Relaxed structures from a DFT study of NH3 adsorbed on GaN(10-10), with one NH2 on each top Ga and one H on each top N

They can include metastable forms and reference structures, such as a clean host or a free molecule. Learned potentials proposed many of the starting structures, and made any amorphous part.

A slab (Ga48H39N61), relaxed in r2SCAN+rVV10 with the first 72 atoms held:
148
Lattice="10.8451 0 0 -4.9375 9.0948 0 0 0 31" pbc="T T F"
H 2.153 0.94 5
H 4.947 2.454 5.001
H 7.739 3.969 5
H -0.313 5.485 5.001
H 2.476 7.003 5
H 5.271 8.517 5.001
H 4.32 0.944 5.148
H 7.113 2.458 5.148
H -0.94 3.975 5.149
H 1.854 5.49 5.149
H 4.644 7.007 5.148
H -3.407 8.523 5.148
N 1.445 0.383 5.471
N 4.237 1.899 5.471
N 7.03 3.414 5.471
N -1.023 4.93 5.472
N 1.769 6.446 5.472
N 4.561 7.962 5.471
H 8.385 1.216 6.479
H 0.332 2.733 6.479
H 3.125 4.248 6.479
H 5.918 5.764 6.479
H -2.135 7.279 6.479
H 0.656 8.796 6.479
Ga 1.394 0.711 7.309
Ga 4.186 2.227 7.309
Ga 6.979 3.743 7.309
Ga -1.074 5.258 7.309
Ga 1.718 6.775 7.31
Ga 4.51 8.29 7.309
N 8.537 0.934 7.448
N 0.484 2.45 7.448
N 3.276 3.966 7.448
N 6.068 5.481 7.448
N -1.985 6.997 7.448
N 0.807 8.513 7.448
Ga 6.809 0.778 8.312
N 3.084 0.95 8.274
Ga -1.244 2.294 8.312
N 5.876 2.466 8.274
Ga 1.548 3.81 8.312
N 8.668 3.982 8.274
Ga 4.341 5.326 8.312
N 0.615 5.498 8.275
Ga -3.712 6.841 8.312
N 3.407 7.013 8.274
Ga -0.92 8.357 8.312
N 6.199 8.529 8.274
N 7.122 0.198 10.128
Ga 2.789 1.514 10.105
N -0.93 1.714 10.127
Ga 5.582 3.03 10.106
N 1.862 3.23 10.127
Ga 8.374 4.546 10.106
N 4.654 4.745 10.127
Ga 0.321 6.062 10.106
N -3.399 6.261 10.127
Ga 3.113 7.577 10.106
N -0.607 7.777 10.128
Ga 5.905 9.093 10.105
Ga 5.421 0.001 11.048
N 1.697 0.198 11.031
Ga 8.213 1.517 11.047
N 4.489 1.714 11.031
Ga 0.16 3.033 11.048
N 7.282 3.229 11.032
Ga 2.952 4.549 11.048
N -0.771 4.745 11.031
Ga 5.745 6.064 11.048
N 2.021 6.261 11.031
Ga -2.309 7.58 11.048
N 4.813 7.777 11.031
Ga 1.395 0.759 12.863
N 8.516 0.954 12.876
Ga 4.188 2.275 12.863
N 0.464 2.471 12.876
Ga 6.979 3.791 12.864
N 3.256 3.986 12.875
Ga -1.074 5.306 12.864
N 6.048 5.502 12.876
Ga 1.718 6.822 12.864
N -2.005 7.018 12.877
Ga 4.51 8.338 12.863
N 0.786 8.533 12.878
Ga 6.817 0.756 13.8
N 3.098 0.954 13.782
Ga 9.608 2.273 13.797
N 5.89 2.471 13.785
Ga 1.556 3.79 13.798
N -2.165 3.988 13.787
Ga 4.348 5.304 13.798
N 0.627 5.504 13.787
Ga 7.14 6.819 13.799
N 3.42 7.019 13.785
Ga -0.913 8.334 13.801
N -4.633 8.533 13.783
Ga -0.011 0.018 15.6
N 7.113 0.192 15.629
Ga 2.784 1.539 15.598
N 9.903 1.708 15.622
Ga 5.575 3.05 15.603
N 1.855 3.229 15.621
Ga -2.477 4.565 15.607
N 4.646 4.744 15.625
Ga 0.316 6.077 15.608
N 7.437 6.258 15.629
Ga 3.107 7.594 15.604
N -0.618 7.771 15.634
N 1.715 0.182 16.476
N 4.509 1.691 16.478
N 7.302 3.204 16.485
N -0.751 4.716 16.479
N 2.042 6.235 16.486
N 4.834 7.753 16.482
Ga 8.223 1.476 16.588
Ga 0.172 2.985 16.588
Ga 2.961 4.505 16.594
Ga 5.749 6.027 16.588
Ga -2.309 7.55 16.584
Ga 0.49 9.062 16.586
H 1.538 0.555 17.414
H 4.325 2.067 17.415
H 7.127 3.567 17.427
H -0.896 5.034 17.44
H 1.854 6.601 17.425
H 4.653 8.131 17.418
N 8.533 0.806 18.325
N 0.5 2.377 18.336
N 3.299 3.83 18.323
N 6.061 5.386 18.338
N 0.77 8.42 18.344
N -2.066 6.971 18.374
H 7.804 0.148 18.592
H -0.19 1.682 18.612
H 2.541 3.198 18.583
H 5.376 4.668 18.572
H -2.769 6.259 18.581
H -0.016 7.826 18.601
H 5.733 0.065 19.039
H 0.43 3.152 18.994
H 3.303 4.551 19.038
H -2.23 7.721 19.041
H 8.565 1.514 19.051
H 5.978 6.098 19.057
H -0.557 5.867 19.491
N 0.244 5.319 19.816
H 1.029 5.963 19.817
H 0.068 5.082 20.786

A slab (Ga48H39N61), relaxed in r2SCAN+rVV10 with the first 72 atoms held:
148
Lattice="10.8451 0 0 -4.9375 9.0948 0 0 0 31" pbc="T T F"
H 2.153 0.94 5
H 4.947 2.454 5.001
H 7.739 3.969 5
H -0.313 5.485 5.001
H 2.476 7.003 5
H 5.271 8.517 5.001
H 4.32 0.944 5.148
H 7.113 2.458 5.148
H -0.94 3.975 5.149
H 1.854 5.49 5.149
H 4.644 7.007 5.148
H -3.407 8.523 5.148
N 1.445 0.383 5.471
N 4.237 1.899 5.471
N 7.03 3.414 5.471
N -1.023 4.93 5.472
N 1.769 6.446 5.472
N 4.561 7.962 5.471
H 8.385 1.216 6.479
H 0.332 2.733 6.479
H 3.125 4.248 6.479
H 5.918 5.764 6.479
H -2.135 7.279 6.479
H 0.656 8.796 6.479
Ga 1.394 0.711 7.309
Ga 4.186 2.227 7.309
Ga 6.979 3.743 7.309
Ga -1.074 5.258 7.309
Ga 1.718 6.775 7.31
Ga 4.51 8.29 7.309
N 8.537 0.934 7.448
N 0.484 2.45 7.448
N 3.276 3.966 7.448
N 6.068 5.481 7.448
N -1.985 6.997 7.448
N 0.807 8.513 7.448
Ga 6.809 0.778 8.312
N 3.084 0.95 8.274
Ga -1.244 2.294 8.312
N 5.876 2.466 8.274
Ga 1.548 3.81 8.312
N 8.668 3.982 8.274
Ga 4.341 5.326 8.312
N 0.615 5.498 8.275
Ga -3.712 6.841 8.312
N 3.407 7.013 8.274
Ga -0.92 8.357 8.312
N 6.199 8.529 8.274
N 7.122 0.198 10.128
Ga 2.789 1.514 10.105
N -0.93 1.714 10.127
Ga 5.582 3.03 10.106
N 1.862 3.23 10.127
Ga 8.374 4.546 10.106
N 4.654 4.745 10.127
Ga 0.321 6.062 10.106
N -3.399 6.261 10.127
Ga 3.113 7.577 10.106
N -0.607 7.777 10.128
Ga 5.905 9.093 10.105
Ga 5.421 0.001 11.048
N 1.697 0.198 11.031
Ga 8.213 1.517 11.047
N 4.489 1.714 11.031
Ga 0.16 3.033 11.048
N 7.282 3.229 11.032
Ga 2.952 4.549 11.048
N -0.771 4.745 11.031
Ga 5.745 6.064 11.048
N 2.021 6.261 11.031
Ga -2.309 7.58 11.048
N 4.813 7.777 11.031
Ga 1.394 0.759 12.864
N 8.517 0.955 12.877
Ga 4.186 2.275 12.863
N 0.463 2.47 12.878
Ga 6.979 3.791 12.863
N 3.255 3.986 12.876
Ga -1.073 5.306 12.863
N 6.048 5.503 12.876
Ga 1.718 6.823 12.863
N -2.005 7.018 12.875
Ga 4.51 8.338 12.864
N 0.787 8.534 12.876
Ga 6.816 0.756 13.798
N 3.096 0.956 13.785
Ga 9.608 2.271 13.801
N 5.889 2.47 13.783
Ga 1.556 3.788 13.8
N -2.163 3.986 13.783
Ga 4.347 5.305 13.797
N 0.629 5.503 13.785
Ga 7.14 6.822 13.798
N 3.419 7.02 13.787
Ga -0.913 8.335 13.798
N -4.634 8.536 13.787
Ga -0.007 0.014 15.608
N 7.114 0.196 15.629
Ga 2.783 1.531 15.605
N 9.904 1.708 15.634
Ga 5.573 3.05 15.6
N 1.852 3.224 15.629
Ga -2.477 4.571 15.599
N 4.642 4.74 15.622
Ga 0.314 6.083 15.603
N 7.439 6.261 15.621
Ga 3.107 7.597 15.607
N -0.615 7.776 15.625
N 1.719 0.172 16.486
N 4.51 1.69 16.482
N 7.299 3.214 16.476
N -0.752 4.723 16.477
N 2.041 6.236 16.485
N 4.832 7.748 16.479
Ga 8.213 1.487 16.584
Ga 0.166 3 16.587
Ga 2.962 4.508 16.588
Ga 5.756 6.018 16.588
Ga -2.3 7.537 16.594
Ga 0.488 9.059 16.587
H 1.53 0.538 17.425
H 4.329 2.068 17.418
H 7.122 3.588 17.415
H -0.936 5.099 17.415
H 1.866 6.599 17.427
H 4.688 8.067 17.44
N 0.446 2.358 18.344
N 3.271 3.839 18.325
N 6.083 5.41 18.336
N -1.961 6.862 18.323
N 0.798 8.419 18.338
N 8.454 0.909 18.374
H 7.75 0.199 18.581
H -0.341 1.763 18.6
H 2.542 3.181 18.592
H 5.392 4.717 18.614
H -2.72 6.23 18.583
H 0.115 7.7 18.572
H 8.291 1.66 19.04
H 0.469 3.098 19.04
H 6.017 6.186 18.995
H -1.957 7.583 19.038
H 5.651 0.036 19.057
H 3.302 4.547 19.051
H 5.025 8.9 19.49
N 5.825 8.355 19.821
H -4.239 9.003 19.837
H 5.636 8.11 20.788

A slab (Ga48H39N61), relaxed in r2SCAN+rVV10 with the first 72 atoms held:
148
Lattice="10.8451 0 0 -4.9375 9.0948 0 0 0 31" pbc="T T F"
H 2.153 0.94 5
H 4.947 2.454 5.001
H 7.739 3.969 5
H -0.313 5.485 5.001
H 2.476 7.003 5
H 5.271 8.517 5.001
H 4.32 0.944 5.148
H 7.113 2.458 5.148
H -0.94 3.975 5.149
H 1.854 5.49 5.149
H 4.644 7.007 5.148
H -3.407 8.523 5.148
N 1.445 0.383 5.471
N 4.237 1.899 5.471
N 7.03 3.414 5.471
N -1.023 4.93 5.472
N 1.769 6.446 5.472
N 4.561 7.962 5.471
H 8.385 1.216 6.479
H 0.332 2.733 6.479
H 3.125 4.248 6.479
H 5.918 5.764 6.479
H -2.135 7.279 6.479
H 0.656 8.796 6.479
Ga 1.394 0.711 7.309
Ga 4.186 2.227 7.309
Ga 6.979 3.743 7.309
Ga -1.074 5.258 7.309
Ga 1.718 6.775 7.31
Ga 4.51 8.29 7.309
N 8.537 0.934 7.448
N 0.484 2.45 7.448
N 3.276 3.966 7.448
N 6.068 5.481 7.448
N -1.985 6.997 7.448
N 0.807 8.513 7.448
Ga 6.809 0.778 8.312
N 3.084 0.95 8.274
Ga -1.244 2.294 8.312
N 5.876 2.466 8.274
Ga 1.548 3.81 8.312
N 8.668 3.982 8.274
Ga 4.341 5.326 8.312
N 0.615 5.498 8.275
Ga -3.712 6.841 8.312
N 3.407 7.013 8.274
Ga -0.92 8.357 8.312
N 6.199 8.529 8.274
N 7.122 0.198 10.128
Ga 2.789 1.514 10.105
N -0.93 1.714 10.127
Ga 5.582 3.03 10.106
N 1.862 3.23 10.127
Ga 8.374 4.546 10.106
N 4.654 4.745 10.127
Ga 0.321 6.062 10.106
N -3.399 6.261 10.127
Ga 3.113 7.577 10.106
N -0.607 7.777 10.128
Ga 5.905 9.093 10.105
Ga 5.421 0.001 11.048
N 1.697 0.198 11.031
Ga 8.213 1.517 11.047
N 4.489 1.714 11.031
Ga 0.16 3.033 11.048
N 7.282 3.229 11.032
Ga 2.952 4.549 11.048
N -0.771 4.745 11.031
Ga 5.745 6.064 11.048
N 2.021 6.261 11.031
Ga -2.309 7.58 11.048
N 4.813 7.777 11.031
Ga 1.395 0.759 12.863
N 8.516 0.954 12.876
Ga 4.187 2.275 12.863
N 0.463 2.471 12.876
Ga 6.979 3.791 12.864
N 3.256 3.986 12.875
Ga -1.074 5.306 12.864
N 6.048 5.502 12.876
Ga 1.717 6.822 12.864
N -2.005 7.018 12.877
Ga 4.51 8.338 12.863
N 0.786 8.533 12.878
Ga 6.816 0.756 13.8
N 3.097 0.954 13.783
Ga 9.607 2.273 13.797
N 5.889 2.471 13.785
Ga 1.556 3.79 13.798
N -2.165 3.988 13.787
Ga 4.347 5.304 13.798
N 0.627 5.504 13.787
Ga 7.14 6.819 13.799
N 3.419 7.019 13.785
Ga -0.914 8.334 13.801
N -4.633 8.533 13.783
Ga 10.834 0.018 15.599
N 7.112 0.192 15.629
Ga 2.784 1.539 15.598
N 9.903 1.708 15.622
Ga 5.575 3.05 15.603
N 1.855 3.229 15.621
Ga -2.477 4.565 15.607
N 4.646 4.744 15.625
Ga 0.316 6.077 15.608
N 7.437 6.259 15.629
Ga 3.107 7.594 15.604
N -0.618 7.771 15.634
N 1.714 0.182 16.476
N 4.508 1.691 16.478
N 7.301 3.204 16.485
N -0.752 4.716 16.48
N 2.042 6.235 16.486
N 4.833 7.753 16.481
Ga 8.222 1.476 16.588
Ga 0.171 2.985 16.588
Ga 2.961 4.506 16.594
Ga 5.748 6.027 16.588
Ga -2.309 7.55 16.584
Ga 0.489 9.062 16.587
H 1.538 0.556 17.414
H 4.324 2.067 17.416
H 7.127 3.567 17.428
H -0.896 5.034 17.441
H 1.853 6.602 17.425
H 4.652 8.131 17.418
N 8.532 0.806 18.325
N 0.499 2.376 18.336
N 3.298 3.831 18.324
N 6.058 5.388 18.339
N 0.768 8.418 18.344
N -2.068 6.973 18.375
H 7.802 0.148 18.592
H -0.19 1.68 18.61
H 2.539 3.2 18.584
H 5.374 4.669 18.573
H -2.772 6.263 18.581
H -0.019 7.823 18.599
H 5.729 0.062 19.04
H 0.426 3.151 18.995
H 3.303 4.552 19.038
H -2.233 7.725 19.04
H 8.564 1.513 19.051
H 5.973 6.1 19.057
H -0.571 5.861 19.497
N 0.222 5.306 19.828
H 1.011 5.945 19.846
H 0.03 5.062 20.793

A slab (Ga48H39N61), relaxed in r2SCAN+rVV10 with the first 72 atoms held:
148
Lattice="10.8451 0 0 -4.9375 9.0948 0 0 0 31" pbc="T T F"
H 2.153 0.94 5
H 4.947 2.454 5.001
H 7.739 3.969 5
H -0.313 5.485 5.001
H 2.476 7.003 5
H 5.271 8.517 5.001
H 4.32 0.944 5.148
H 7.113 2.458 5.148
H -0.94 3.975 5.149
H 1.854 5.49 5.149
H 4.644 7.007 5.148
H -3.407 8.523 5.148
N 1.445 0.383 5.471
N 4.237 1.899 5.471
N 7.03 3.414 5.471
N -1.023 4.93 5.472
N 1.769 6.446 5.472
N 4.561 7.962 5.471
H 8.385 1.216 6.479
H 0.332 2.733 6.479
H 3.125 4.248 6.479
H 5.918 5.764 6.479
H -2.135 7.279 6.479
H 0.656 8.796 6.479
Ga 1.394 0.711 7.309
Ga 4.186 2.227 7.309
Ga 6.979 3.743 7.309
Ga -1.074 5.258 7.309
Ga 1.718 6.775 7.31
Ga 4.51 8.29 7.309
N 8.537 0.934 7.448
N 0.484 2.45 7.448
N 3.276 3.966 7.448
N 6.068 5.481 7.448
N -1.985 6.997 7.448
N 0.807 8.513 7.448
Ga 6.809 0.778 8.312
N 3.084 0.95 8.274
Ga -1.244 2.294 8.312
N 5.876 2.466 8.274
Ga 1.548 3.81 8.312
N 8.668 3.982 8.274
Ga 4.341 5.326 8.312
N 0.615 5.498 8.275
Ga -3.712 6.841 8.312
N 3.407 7.013 8.274
Ga -0.92 8.357 8.312
N 6.199 8.529 8.274
N 7.122 0.198 10.128
Ga 2.789 1.514 10.105
N -0.93 1.714 10.127
Ga 5.582 3.03 10.106
N 1.862 3.23 10.127
Ga 8.374 4.546 10.106
N 4.654 4.745 10.127
Ga 0.321 6.062 10.106
N -3.399 6.261 10.127
Ga 3.113 7.577 10.106
N -0.607 7.777 10.128
Ga 5.905 9.093 10.105
Ga 5.421 0.001 11.048
N 1.697 0.198 11.031
Ga 8.213 1.517 11.047
N 4.489 1.714 11.031
Ga 0.16 3.033 11.048
N 7.282 3.229 11.032
Ga 2.952 4.549 11.048
N -0.771 4.745 11.031
Ga 5.745 6.064 11.048
N 2.021 6.261 11.031
Ga -2.309 7.58 11.048
N 4.813 7.777 11.031
Ga 1.395 0.759 12.863
N 8.516 0.954 12.874
Ga 4.186 2.275 12.863
N 0.464 2.471 12.876
Ga 6.978 3.791 12.863
N 3.255 3.987 12.877
Ga -1.073 5.307 12.863
N 6.047 5.502 12.877
Ga 1.718 6.823 12.863
N -2.005 7.018 12.877
Ga 4.51 8.338 12.863
N 0.786 8.534 12.877
Ga 6.816 0.757 13.798
N 3.096 0.955 13.785
Ga 9.608 2.272 13.796
N 5.888 2.472 13.785
Ga 1.556 3.788 13.8
N -2.165 3.987 13.783
Ga 4.347 5.304 13.8
N 0.628 5.504 13.787
Ga 7.14 6.819 13.799
N 3.419 7.019 13.785
Ga -0.913 8.335 13.801
N -4.633 8.534 13.784
Ga -0.008 0.017 15.602
N 7.112 0.197 15.624
Ga 2.783 1.534 15.604
N 9.905 1.708 15.62
Ga 5.574 3.049 15.604
N 1.852 3.227 15.628
Ga -2.478 4.564 15.601
N 4.642 4.742 15.63
Ga 0.316 6.08 15.606
N 7.436 6.257 15.628
Ga 3.105 7.599 15.603
N -0.616 7.773 15.631
N 1.718 0.172 16.483
N 4.508 1.692 16.48
N 7.302 3.205 16.483
N -0.751 4.716 16.478
N 2.04 6.24 16.487
N 4.832 7.754 16.481
Ga 8.221 1.476 16.587
Ga 0.165 2.988 16.586
Ga 2.956 4.511 16.593
Ga 5.747 6.028 16.588
Ga -2.3 7.539 16.59
Ga 0.488 9.062 16.59
H 1.543 0.541 17.423
H 4.323 2.061 17.419
H 7.131 3.569 17.426
H -0.939 5.078 17.418
H 1.87 6.619 17.425
H 4.652 8.128 17.419
N 8.546 0.815 18.323
N 0.472 2.328 18.326
N 3.253 3.85 18.333
N 6.057 5.394 18.339
N -2.007 6.873 18.336
N 0.834 8.442 18.329
H -0.219 1.613 18.549
H 7.83 0.137 18.58
H 2.528 3.19 18.61
H 5.383 4.669 18.577
H -2.77 6.244 18.588
H 0.175 7.735 18.642
H 0.376 3.04 19.044
H -1.982 7.596 19.049
H 5.78 0.059 19.051
H 8.549 1.521 19.051
H 3.332 4.542 19.069
H 5.968 6.103 19.06
H 1.1 5.141 19.427
H -0.421 5.759 19.521
N 0.402 5.503 20.067
H 0.141 4.749 20.692
